Relaxed surfaces of BiTe3Sc4 (P63/mmc)

Miller indices refer to the conventional cell with roughly a = 4.1 Å, c = 27.4 Å. A slab's termination, or an adsorbate's site, needn't be the most stable one. Unless it was free, the lattice is the bulk crystal's, which may come from another functional.

A (10-10) slab (6 Bi, 24 Sc and 18 Te atoms), relaxed in r2SCAN:
48
Lattice="4.1925 0 0 0 27.429 0 0 0 27.0027" pbc="T T F"
Te 2.096 17.222 7.526
Te 2.096 23.921 7.526
Sc 0 15.535 8.889
Sc 0 18.769 8.861
Sc 0 22.375 8.861
Sc 0 25.608 8.889
Bi 2.096 0.102 9.623
Bi 2.096 13.613 9.623
Te 2.096 6.857 9.824
Te 2.096 20.572 9.941
Sc 0 1.535 11.107
Sc 0 12.179 11.107
Sc 0 5.263 11.161
Sc 0 8.452 11.161
Te 0 17.153 11.241
Te 0 23.99 11.241
Te 2.096 3.408 12.184
Te 2.096 10.307 12.184
Sc 2.096 15.353 12.276
Sc 2.096 25.79 12.276
Sc 2.096 18.85 12.383
Sc 2.096 22.294 12.383
Bi 0 0 13.501
Te 0 6.857 13.529
Bi 0 13.715 13.501
Te 0 20.572 13.474
Sc 2.096 5.135 14.619
Sc 2.096 8.579 14.619
Sc 2.096 1.639 14.727
Sc 2.096 12.076 14.727
Te 2.096 17.122 14.819
Te 2.096 24.021 14.819
Te 0 3.439 15.762
Te 0 10.276 15.762
Sc 0 18.977 15.841
Sc 0 22.166 15.841
Sc 0 15.25 15.896
Sc 0 25.894 15.896
Te 2.096 6.857 17.062
Te 2.096 20.572 17.178
Bi 2.096 13.816 17.38
Bi 2.096 27.327 17.38
Sc 0 1.821 18.114
Sc 0 5.055 18.142
Sc 0 8.66 18.142
Sc 0 11.894 18.114
Te 2.096 3.508 19.477
Te 2.096 10.207 19.477

A (10-16) slab (8 Bi, 32 Sc and 24 Te atoms), relaxed in r2SCAN:
64
Lattice="4.1925 0 0 0 35.0276 0 0 0 27.415" pbc="T T F"
Te 0 11.147 8.138
Te 0 15.177 8.106
Sc 0 17.962 8.172
Sc 2.096 13.125 8.513
Bi 0 1.596 9.116
Bi 2.096 19.531 9.149
Te 0 32.425 9.129
Sc 0 8.595 9.414
Te 0 5.748 9.548
Sc 2.096 34.519 9.525
Sc 2.096 3.56 9.762
Sc 2.096 16.222 10.113
Sc 0 29.773 10.344
Te 0 22.808 10.453
Te 0 26.899 10.589
Sc 2.096 24.76 10.895
Sc 0 11.377 11.145
Te 2.096 9.314 11.157
Sc 0 19.84 11.208
Te 2.096 13.447 11.314
Sc 2.096 6.439 11.612
Bi 0 16.945 12.113
Sc 0 32.488 12.089
Sc 0 1.554 12.208
Te 2.096 30.371 12.158
Bi 2.096 34.527 12.379
Te 2.096 3.648 12.625
Sc 2.096 27.51 12.687
Sc 0 14.167 13.317
Te 2.096 20.472 13.266
Sc 0 22.612 13.337
Te 0 6.953 13.689
Te 2.096 24.714 13.726
Sc 2.096 9.055 14.078
Te 0 11.195 14.149
Sc 2.096 17.5 14.098
Sc 0 4.157 14.728
Te 0 28.018 14.79
Bi 0 32.167 15.036
Sc 2.096 30.113 15.207
Te 0 1.296 15.257
Bi 2.096 14.721 15.302
Sc 2.096 34.207 15.326
Sc 0 25.228 15.803
Te 0 18.22 16.101
Sc 2.096 11.827 16.207
Sc 2.096 20.29 16.27
Te 0 22.353 16.258
Sc 0 6.907 16.52
Te 2.096 4.768 16.826
Te 2.096 8.859 16.962
Sc 2.096 1.894 17.071
Sc 0 15.444 17.302
Sc 0 28.107 17.653
Te 2.096 25.919 17.867
Sc 0 32.175 17.89
Sc 2.096 23.072 18.001
Bi 0 12.136 18.266
Bi 2.096 30.071 18.299
Te 2.096 34.269 18.286
Sc 0 18.542 18.902
Sc 2.096 13.705 19.243
Te 2.096 16.49 19.309
Te 2.096 20.519 19.277

A (10-18) slab (10 Bi, 40 Sc and 30 Te atoms), relaxed in r2SCAN:
80
Lattice="4.1925 0 0 0 39.9507 0 0 0 26.5627" pbc="T T F"
Te 0 5.147 7.4
Te 0 35.151 7.562
Bi 0 9.374 7.895
Sc 2.096 7.197 8.01
Bi 0 29.417 8.022
Te 0 39.312 8.146
Sc 0 2.301 8.156
Te 0 19.384 8.184
Sc 2.096 37.113 8.189
Sc 0 32.272 8.31
Sc 2.096 11.318 8.673
Te 0 13.583 8.779
Sc 2.096 21.35 8.845
Sc 0 16.523 8.881
Te 0 23.572 8.918
Sc 0 26.651 8.941
Te 2.096 2.655 10.016
Sc 2.096 29.728 10.21
Te 2.096 32.7 10.17
Sc 2.096 39.661 10.329
Sc 0 4.772 10.351
Sc 0 34.765 10.508
Te 2.096 16.835 10.73
Bi 2.096 6.813 10.826
Bi 2.096 26.813 10.841
Sc 2.096 13.888 10.946
Sc 0 8.89 10.956
Te 2.096 36.766 10.987
Sc 0 18.891 11.132
Sc 2.096 23.847 11.137
Te 2.096 10.941 11.488
Te 2.096 20.908 11.629
Te 0 29.998 12.484
Te 0 39.927 12.496
Sc 2.096 2.084 12.901
Sc 0 27.024 12.871
Sc 2.096 32.035 13.009
Sc 0 37.024 13.033
Te 0 14.128 13.097
Bi 0 4.136 13.281
Bi 0 24.112 13.281
Sc 0 11.199 13.53
Te 0 34.095 13.466
Sc 2.096 16.188 13.553
Sc 2.096 6.189 13.662
Sc 0 21.2 13.691
Te 0 8.296 14.067
Te 0 18.226 14.079
Te 2.096 27.315 14.934
Te 2.096 37.282 15.074
Sc 2.096 24.376 15.426
Sc 0 29.333 15.43
Te 2.096 11.457 15.576
Sc 2.096 34.336 15.616
Sc 0 39.333 15.606
Bi 2.096 1.46 15.737
Bi 2.096 21.41 15.722
Te 2.096 31.388 15.833
Sc 0 13.458 16.055
Sc 0 3.501 16.212
Sc 2.096 8.563 16.234
Te 2.096 15.523 16.392
Sc 2.096 18.495 16.353
Te 2.096 5.618 16.547
Sc 0 21.572 17.622
Te 0 24.652 17.645
Sc 2.096 26.874 17.717
Sc 0 31.7 17.681
Te 0 34.64 17.784
Sc 2.096 36.906 17.89
Sc 0 15.951 18.253
Sc 0 5.972 18.407
Te 0 8.911 18.416
Sc 2.096 11.111 18.374
Te 0 28.84 18.379
Bi 0 18.807 18.541
Sc 2.096 1.075 18.553
Bi 0 38.85 18.668
Te 0 13.072 19.001
Te 0 3.126 19.163

A (10-12) slab (6 Bi, 24 Sc and 18 Te atoms), relaxed in r2SCAN:
48
Lattice="4.1925 0 0 0 28.374 0 0 0 25.4297" pbc="T T F"
Te 0 6.694 7.533
Te 0 17.133 7.682
Sc 2.096 4.803 8.53
Sc 2.096 15.164 8.588
Sc 0 26.065 8.622
Bi 0 13.127 8.856
Bi 2.096 27.861 8.937
Te 0 2.876 8.968
Sc 2.096 7.892 9.199
Sc 2.096 18.29 9.365
Te 0 23.439 9.466
Sc 2.096 11.424 10.011
Sc 2.096 21.679 10.485
Te 0 9.405 10.676
Sc 0 0.44 10.763
Te 0 19.714 10.903
Sc 2.096 25.152 11.085
Te 2.096 5.792 11.17
Te 2.096 16.137 11.266
Sc 0 3.807 11.765
Sc 0 14.164 11.849
Te 2.096 1.806 12.368
Sc 0 7.184 12.627
Bi 2.096 12.329 12.715
Bi 0 26.516 12.715
Sc 0 17.473 12.803
Te 2.096 22.851 13.062
Sc 0 10.493 13.581
Sc 0 20.85 13.665
Te 2.096 8.52 14.164
Te 2.096 18.865 14.26
Sc 2.096 27.879 14.344
Te 0 4.943 14.526
Sc 0 24.217 14.667
Te 0 15.252 14.753
Sc 2.096 2.978 14.945
Sc 2.096 13.233 15.419
Te 0 1.219 15.964
Sc 2.096 6.367 16.065
Sc 2.096 16.765 16.23
Te 0 21.781 16.462
Bi 2.096 25.17 16.492
Bi 0 11.53 16.574
Sc 2.096 9.494 16.841
Sc 0 26.966 16.808
Sc 2.096 19.854 16.899
Te 0 7.524 17.748
Te 0 17.963 17.897

A (10-11) slab (6 Bi, 24 Sc and 18 Te atoms), relaxed in r2SCAN with the first 20 atoms held:
48
Lattice="4.1925 0 0 2.0963 27.6683 0 0 0 27.2659" pbc="T T F"
Sc 2.096 10.818 11.649
Te 4.193 19.441 11.57
Te 4.193 2.149 11.723
Te 2.096 15.903 12.322
Bi 4.193 26.239 12.47
Te 4.193 8.906 12.617
Te 2.096 22.661 13.217
Sc 4.193 13.991 13.29
Te 2.096 5.369 13.37
Sc 4.193 17.442 13.747
Sc 4.193 0.077 13.89
Sc 4.193 20.805 14.192
Sc 4.193 3.528 14.347
Bi 2.096 12.167 14.269
Sc 4.193 24.256 14.649
Sc 4.193 6.891 14.792
Sc 4.193 10.342 15.249
Te 2.096 18.964 15.169
Te 2.096 1.672 15.322
Te 4.193 15.427 15.922
Sc 4.193 25.463 8.218
Bi 2.096 27.328 8.47
Te 4.193 16.384 8.718
Te 4.193 22.983 9.526
Te 4.193 5.846 9.73
Sc 2.096 14.513 9.85
Sc 2.096 17.81 10.199
Sc 2.096 0.499 10.369
Bi 4.193 12.529 10.429
Sc 2.096 21.297 10.742
Sc 2.096 4.082 10.842
Sc 2.096 24.878 10.787
Sc 2.096 7.273 11.245
Te 2.096 8.45 16.113
Bi 2.096 25.678 16.224
Sc 2.096 13.435 16.809
Te 4.193 22.138 16.839
Te 4.193 4.893 17.009
Sc 2.096 17.079 17.305
Sc 4.193 27.387 17.366
Sc 2.096 20.293 17.617
Sc 2.096 2.959 17.868
Bi 4.193 11.801 18.092
Sc 2.096 6.57 18.291
Sc 2.096 9.806 18.624
Te 4.193 18.496 18.796
Te 4.193 1.208 18.944
Te 4.193 7.97 19.781

A (20-21) slab (12 Bi, 48 Sc and 36 Te atoms), relaxed in r2SCAN with the first 45 atoms held:
96
Lattice="4.1925 0 0 2.0963 54.978 0 0 0 28.3691" pbc="T T F"
Sc 2.096 1.117 11.899
Te 4.193 20.047 11.939
Te 2.096 37.213 11.862
Sc 2.096 4.59 12.129
Sc 2.096 42.331 12.201
Sc 2.096 7.975 12.353
Bi 4.193 26.89 12.391
Sc 2.096 45.804 12.43
Sc 2.096 11.449 12.582
Sc 2.096 49.189 12.654
Te 4.193 33.732 12.844
Te 2.096 16.566 12.921
Sc 2.096 52.662 12.884
Te 4.193 2.802 13.223
Bi 4.193 40.574 13.297
Te 2.096 23.368 13.371
Te 4.193 9.604 13.673
Sc 2.096 28.486 13.71
Te 4.193 47.416 13.75
Sc 2.096 31.959 13.94
Sc 4.193 14.722 14.012
Sc 4.193 18.195 14.242
Sc 2.096 35.344 14.164
Bi 4.193 54.259 14.203
Sc 2.096 38.818 14.394
Sc 4.193 21.58 14.466
Te 2.096 6.123 14.656
Sc 4.193 25.053 14.696
Te 2.096 43.936 14.733
Te 4.193 30.171 15.035
Bi 2.096 12.965 15.109
Te 2.096 50.737 15.183
Sc 4.193 0.877 15.522
Te 4.193 36.973 15.485
Te 2.096 19.807 15.562
Sc 4.193 4.351 15.751
Sc 4.193 42.091 15.823
Sc 4.193 7.735 15.975
Bi 2.096 26.65 16.014
Sc 4.193 45.564 16.053
Sc 4.193 11.209 16.205
Sc 4.193 48.949 16.277
Te 4.193 16.327 16.544
Te 2.096 33.492 16.467
Sc 4.193 52.422 16.507
Te 2.096 44.413 7.53
Te 2.096 51.22 7.982
Sc 4.193 25.841 8.185
Bi 2.096 27.719 8.316
Sc 4.193 42.652 8.799
Sc 4.193 45.9 8.935
Te 2.096 34.016 9.161
Sc 4.193 49.558 9.178
Te 4.193 16.815 9.293
Bi 2.096 40.696 9.457
Sc 4.193 52.805 9.47
Te 4.193 23.455 9.665
Te 2.096 47.659 10.101
Sc 4.193 28.67 10.163
Sc 4.193 32.326 10.375
Bi 2.096 54.655 10.38
Sc 2.096 15.02 10.544
Sc 4.193 35.506 10.608
Sc 2.096 18.332 10.679
Sc 2.096 25.45 10.774
Sc 4.193 39.144 10.837
Te 4.193 6.366 10.991
Sc 2.096 21.849 10.991
Te 4.193 44.161 11.219
Bi 4.193 13.083 11.255
Te 2.096 30.455 11.353
Te 4.193 50.981 11.667
Te 2.096 2.559 16.74
Te 4.193 23.098 17.019
Te 2.096 9.379 17.187
Sc 4.193 28.357 17.186
Bi 2.096 40.457 17.152
Te 2.096 47.173 17.415
Sc 4.193 31.621 17.488
Sc 2.096 14.397 17.563
Sc 4.193 35.212 17.73
Sc 2.096 18.069 17.816
Sc 2.096 21.302 17.912
Sc 4.193 38.514 17.863
Bi 2.096 53.863 18.027
Te 4.193 5.881 18.305
Te 2.096 29.931 18.668
Sc 2.096 0.734 18.937
Bi 4.193 12.85 18.95
Te 2.096 36.725 19.114
Sc 2.096 3.982 19.227
Te 4.193 19.585 19.207
Sc 2.096 7.64 19.47
Sc 2.096 10.89 19.606
Te 4.193 2.321 20.423
Te 4.193 9.129 20.874

A (10-15) slab (8 Bi, 32 Sc and 24 Te atoms), relaxed in r2SCAN with the first 25 atoms held:
64
Lattice="4.1925 0 0 2.0963 32.8926 0 0 0 28.6221" pbc="T T F"
Sc 2.096 29.338 12.089
Bi 4.193 18.865 12.414
Sc 2.096 8.393 12.74
Sc 4.193 24.505 13.244
Te 2.096 26.587 13.171
Te 2.096 22.409 13.309
Sc 4.193 16.128 13.505
Sc 4.193 3.486 13.846
Te 2.096 5.629 13.813
Bi 2.096 1.417 13.928
Te 4.193 30.097 14.043
Sc 2.096 32.24 14.01
Sc 2.096 19.598 14.351
Te 4.193 13.317 14.548
Sc 2.096 11.221 14.612
Te 4.193 9.139 14.685
Sc 4.193 27.334 15.117
Bi 2.096 16.861 15.442
Sc 4.193 6.389 15.767
Te 4.193 24.583 16.199
Te 4.193 20.405 16.336
Sc 2.096 22.501 16.272
Sc 2.096 14.124 16.533
Te 4.193 3.625 16.841
Sc 2.096 1.482 16.874
Sc 4.193 19.626 8.293
Te 4.193 16.858 8.405
Te 4.193 12.803 8.578
Sc 2.096 14.808 8.84
Bi 2.096 21.212 9.231
Sc 4.193 10.338 10.028
Te 4.193 28.525 10.134
Te 4.193 24.459 10.296
Sc 2.096 18.046 10.394
Sc 2.096 26.48 10.384
Bi 4.193 3.358 10.657
Te 4.193 7.542 10.668
Sc 2.096 5.369 11.009
Te 2.096 32.121 11.015
Sc 2.096 1.256 11.115
Sc 4.193 21.63 11.268
Sc 4.193 13.214 11.558
Te 2.096 15.288 11.599
Te 2.096 11.143 11.715
Bi 2.096 32.305 16.9
Te 2.096 28.149 17.013
Sc 4.193 30.258 17.124
Sc 4.193 9.249 17.46
Sc 4.193 17.542 17.509
Te 2.096 11.225 17.564
Te 2.096 7.142 17.894
Sc 2.096 25.434 18.191
Sc 2.096 4.319 18.581
Bi 4.193 14.42 18.597
Sc 4.193 20.704 19.159
Te 2.096 22.718 19.196
Te 2.096 18.69 19.528
Sc 2.096 15.931 19.637
Sc 2.096 32.548 19.721
Sc 2.096 28.495 19.834
Te 2.096 1.75 19.897
Te 4.193 26.345 20.172
Bi 4.193 30.492 20.264
Sc 4.193 23.613 20.873
